Relaxed surfaces of CoN5Ga4 (P3m1)

Miller indices refer to the conventional cell with roughly a = 3.1 Å, c = 12.8 Å. A slab's termination, or an adsorbate's site, needn't be the most stable one. Unless it was free, the lattice is the bulk crystal's, which may come from another functional.

A (0001) slab (2 Co, 8 Ga and 10 N atoms), relaxed in r2SCAN with the first 6 atoms held:
20
Lattice="3.1629 0 0 0 5.4694 0 0 0 25.0461" pbc="T T F"
N 0 1.835 12.19
N 1.581 4.57 12.19
Ga 1.581 0.925 12.835
Ga 0 3.659 12.835
N 1.581 0.925 14.791
N 0 3.66 14.791
N 1.581 0.985 7.277
N 0 3.72 7.277
Co 0 0.018 7.653
Co 1.581 2.753 7.653
N 0 0.011 9.618
N 1.581 2.745 9.618
Ga 0 1.835 10.208
Ga 1.581 4.57 10.208
Ga 0 1.835 15.414
Ga 1.581 4.57 15.414
N 0 1.831 17.405
N 1.581 4.565 17.405
Ga 1.581 0.918 18.053
Ga 0 3.653 18.053

A (11-20) slab (8 Co, 32 Ga and 40 N atoms), relaxed in r2SCAN:
80
Lattice="5.4694 0 0 -0.003 12.9858 0 0 0 25.0903" pbc="T T F"
N 4.571 4.523 6.916
N 0.952 7.116 6.954
N 4.567 9.739 6.975
N 2.789 1.861 7.072
Ga 4.416 2.708 7.21
Ga 0.753 5.299 7.176
Ga 4.77 7.917 7.163
Ga 0.744 10.505 7.25
N 1.033 12.338 7.31
Co 2.584 0.145 7.522
N 1.848 4.547 8.546
Ga 3.665 5.192 8.502
N 3.678 7.141 8.536
Ga 1.858 7.765 8.514
Ga 3.65 10.364 8.545
N 0.001 1.945 8.593
Ga 1.806 2.591 8.576
N 1.846 9.715 8.586
N 3.717 12.302 8.685
Co 5.455 12.983 8.677
N 4.562 4.561 10.14
N 0.95 7.143 10.15
Co 2.639 0.014 10.214
N 2.706 1.985 10.181
Ga 4.532 2.588 10.195
Ga 0.927 5.19 10.174
Ga 4.586 7.775 10.17
N 4.57 9.725 10.16
Ga 0.926 10.369 10.209
N 0.885 12.324 10.262
Ga 3.661 5.188 11.738
N 3.674 7.139 11.746
Ga 1.846 7.774 11.747
Ga 3.67 10.38 11.744
Co 5.395 0.009 11.802
N 5.455 1.966 11.757
Ga 1.805 2.593 11.756
N 1.83 4.561 11.755
N 1.848 9.721 11.764
N 3.647 12.33 11.759
Co 2.661 0.009 13.287
N 2.72 1.967 13.332
Ga 4.539 2.593 13.334
N 4.564 4.561 13.334
N 0.939 7.139 13.344
Ga 4.581 7.774 13.342
N 4.582 9.721 13.325
Ga 0.935 10.381 13.345
N 0.912 12.33 13.33
Ga 0.926 5.188 13.352
N 3.62 12.325 14.827
Co 5.373 0.014 14.875
N 5.441 1.985 14.908
Ga 1.797 2.589 14.895
N 1.828 4.561 14.949
Ga 3.661 5.19 14.916
N 3.685 7.144 14.94
Ga 1.851 7.776 14.919
N 1.835 9.725 14.929
Ga 3.661 10.369 14.881
N 0.981 12.302 16.403
Co 2.72 12.984 16.412
N 2.735 1.946 16.497
Ga 4.541 2.591 16.514
N 4.582 4.547 16.544
N 4.58 9.715 16.503
Ga 0.915 10.365 16.544
Ga 0.93 5.192 16.588
N 0.943 7.141 16.554
Ga 4.592 7.765 16.576
Co 5.318 0.146 17.567
Ga 3.478 10.506 17.839
N 3.767 12.339 17.779
Ga 1.681 2.709 17.88
Ga 3.487 5.3 17.914
Ga 2.035 7.918 17.926
N 0.054 1.862 18.018
N 3.686 7.116 18.135
N 1.832 9.74 18.114
N 1.836 4.524 18.174

A (01-11) slab (8 Co, 32 Ga and 40 N atoms), relaxed in r2SCAN with the first 36 atoms held:
80
Lattice="6.3181 0 0 -1.586 13.271 0 0 0 23.8911" pbc="T T F"
N 1.547 13.029 10.024
N 4.707 13.029 10.024
Ga 0.008 8.383 10.093
Ga 3.167 8.383 10.093
N 1.584 2.48 10.402
N 4.744 2.48 10.402
Ga 1.587 11.116 10.45
Ga 4.746 11.116 10.45
Co 1.494 0.57 10.75
Co 4.653 0.57 10.75
N 0.008 5.208 10.762
N 3.167 5.208 10.762
N 1.587 7.941 11.119
N 4.746 7.941 11.119
Ga 0.001 3.287 11.163
Ga 3.16 3.287 11.163
Ga 1.587 6.027 11.523
Ga 4.746 6.027 11.523
N 1.582 10.86 12.368
N 4.741 10.86 12.368
N 1.55 0.323 12.703
N 4.709 0.323 12.703
Ga 1.584 8.947 12.772
Ga 4.743 8.947 12.772
N 0.001 3.044 13.081
N 3.16 3.044 13.081
Ga 0.003 11.681 13.129
Ga 3.162 11.681 13.129
Co -0.09 1.135 13.43
Co 3.069 1.135 13.43
N 1.584 5.773 13.441
N 4.743 5.773 13.441
Ga 1.577 3.852 13.842
Ga 4.736 3.852 13.842
N 0.004 8.505 13.799
N 3.163 8.505 13.799
N 1.577 9.776 7.08
N 4.736 9.776 7.08
Ga 1.582 8.044 7.625
Ga 4.741 8.044 7.625
Ga -0.003 10.577 7.693
Ga 3.156 10.577 7.693
N -0.019 12.567 7.679
N 3.141 12.567 7.679
N -0.005 1.739 7.903
N 3.154 1.739 7.903
N 1.583 4.564 8.116
N 4.742 4.564 8.116
Co 1.566 13.255 8.099
Co 4.725 13.255 8.099
Ga 1.576 2.715 8.388
Ga 4.735 2.715 8.388
N 0.003 7.32 8.399
N 3.162 7.32 8.399
Ga 0.004 5.344 8.73
Ga 3.163 5.344 8.73
N 0.006 10.29 9.724
N 3.165 10.29 9.724
Ga 0.004 6.625 14.102
Ga 3.163 6.625 14.102
N 0.018 11.391 15.113
N 3.177 11.391 15.113
Ga 0.01 9.506 15.542
Ga 3.169 9.506 15.542
N 0.051 0.829 15.625
N 3.21 0.829 15.625
Ga 1.599 12.29 15.553
Ga 4.758 12.29 15.553
Co 1.634 1.697 15.83
Co 4.793 1.697 15.83
N 1.587 3.648 15.886
N 4.747 3.648 15.886
N 0.008 6.347 16.268
N 3.167 6.347 16.268
Ga 0.008 4.47 16.375
Ga 3.167 4.47 16.375
N 1.59 9.099 16.495
N 4.749 9.099 16.495
Ga 1.588 7.312 16.65
Ga 4.747 7.312 16.65

A (01-17) slab (14 Co, 56 Ga and 70 N atoms), relaxed in r2SCAN with the first 60 atoms held:
140
Lattice="6.3181 0 0 1.5498 23.1501 0 0 0 23.7256" pbc="T T F"
N 3.163 10.063 10.082
N 6.322 10.063 10.082
N 3.167 5.582 10.186
N 6.326 5.582 10.186
Ga 1.587 6.699 10.165
Ga 4.746 6.699 10.165
N 3.168 1.101 10.286
N 6.327 1.101 10.286
Ga 1.585 2.211 10.273
Ga 4.744 2.211 10.273
Co 3.051 20.853 10.327
Co 6.21 20.853 10.327
N 1.532 19.764 10.367
N 4.691 19.764 10.367
N 1.575 15.298 10.489
N 4.734 15.298 10.489
Ga 3.155 16.417 10.466
Ga 6.314 16.417 10.466
Ga 3.159 11.935 10.572
Ga 6.318 11.935 10.572
N 1.58 12.33 11.618
N 4.739 12.33 11.618
N 1.584 7.848 11.722
N 4.743 7.848 11.722
Ga 3.163 8.966 11.701
Ga 6.322 8.966 11.701
N 1.584 3.368 11.821
N 4.744 3.368 11.821
Ga 3.16 4.478 11.809
Ga 6.319 4.478 11.809
N 3.108 22.031 11.903
N 6.267 22.031 11.903
Co 4.627 23.12 11.863
Co 7.786 23.12 11.863
N 3.15 17.564 12.025
N 6.309 17.564 12.025
Ga 1.571 18.683 12.002
Ga 4.73 18.683 12.002
Ga 1.576 14.202 12.108
Ga 4.735 14.202 12.108
Ga 1.579 11.233 13.237
Ga 4.738 11.233 13.237
N 3.155 14.596 13.154
N 6.314 14.596 13.154
Ga 1.577 6.744 13.344
Ga 4.736 6.744 13.344
N 3.159 10.115 13.258
N 6.318 10.115 13.258
N 3.133 1.147 13.439
N 6.293 1.147 13.439
Co 1.494 2.236 13.398
Co 4.653 2.236 13.398
N 3.16 5.635 13.357
N 6.319 5.635 13.357
Ga 3.147 20.95 13.538
Ga 6.306 20.95 13.538
Ga 3.152 16.469 13.644
Ga 6.311 16.469 13.644
N 1.567 19.831 13.561
N 4.726 19.831 13.561
N 3.175 1.035 7.061
N 6.311 1.036 7.061
N 0.83 5.522 7.054
N 2.339 5.524 7.055
N 1.517 19.715 7.202
N 4.675 19.715 7.201
Ga 1.584 1.91 7.271
Ga 4.743 1.96 7.258
N 1.578 10.784 7.386
N 4.737 10.759 7.398
Ga 3.096 20.629 7.417
Ga 6.255 20.626 7.414
N 1.555 15.509 7.455
N 4.714 15.509 7.455
Co 3.129 16.342 7.468
Co 6.289 16.342 7.469
Ga 3.162 11.676 7.608
Ga 6.313 11.676 7.608
Ga 3.072 7.129 7.681
Ga 6.419 7.127 7.681
N 4.746 7.715 8.396
N 4.745 3.434 8.509
Ga 3.083 4.417 8.551
Ga 6.408 4.417 8.551
N 1.586 7.897 8.571
N 1.587 3.244 8.659
Co 1.49 18.625 8.738
Co 4.648 18.625 8.738
N 3.129 22.011 8.714
N 6.288 22.003 8.716
Ga 4.711 23.093 8.683
Ga 7.861 23.093 8.682
N 3.155 13.075 8.916
N 6.311 13.075 8.916
Ga 1.573 14.194 8.899
Ga 4.732 14.196 8.901
N 3.129 17.559 8.885
N 6.288 17.56 8.885
Ga 1.583 9.73 9.008
Ga 4.742 9.654 8.976
N 1.572 16.868 14.691
N 4.731 16.889 14.684
N 1.578 12.415 14.803
N 4.737 12.413 14.802
Ga 3.158 13.52 14.823
Ga 6.314 13.52 14.823
Co 3.079 4.475 14.934
Co 6.237 4.473 14.934
N 1.585 7.901 14.92
N 4.744 7.903 14.915
N 1.539 3.42 14.962
N 4.693 3.421 14.963
Ga 3.164 9.003 14.959
Ga 6.324 9.003 14.959
Ga 0.01 0.092 15.119
Ga 3.169 0.055 15.137
N 3.14 22.122 15.12
N 6.299 22.121 15.122
Ga 1.57 18.71 15.272
Ga 4.728 18.775 15.265
Ga 1.575 15.578 16.117
Ga 4.734 15.602 16.103
Co 1.598 6.489 16.218
Co 4.759 6.49 16.215
Ga 1.58 11.106 16.22
Ga 4.739 11.106 16.22
N 3.168 19.143 16.228
N 6.29 19.142 16.226
N 3.233 5.662 16.328
N 6.392 5.658 16.329
Ga 1.586 2.136 16.393
Ga 4.737 2.137 16.393
N 3.16 14.682 16.365
N 6.308 14.682 16.365
N 3.16 10.212 16.464
N 6.319 10.212 16.464
Ga 2.766 20.891 16.602
Ga 6.685 20.891 16.6
N 3.16 1.241 16.674
N 6.319 1.26 16.666
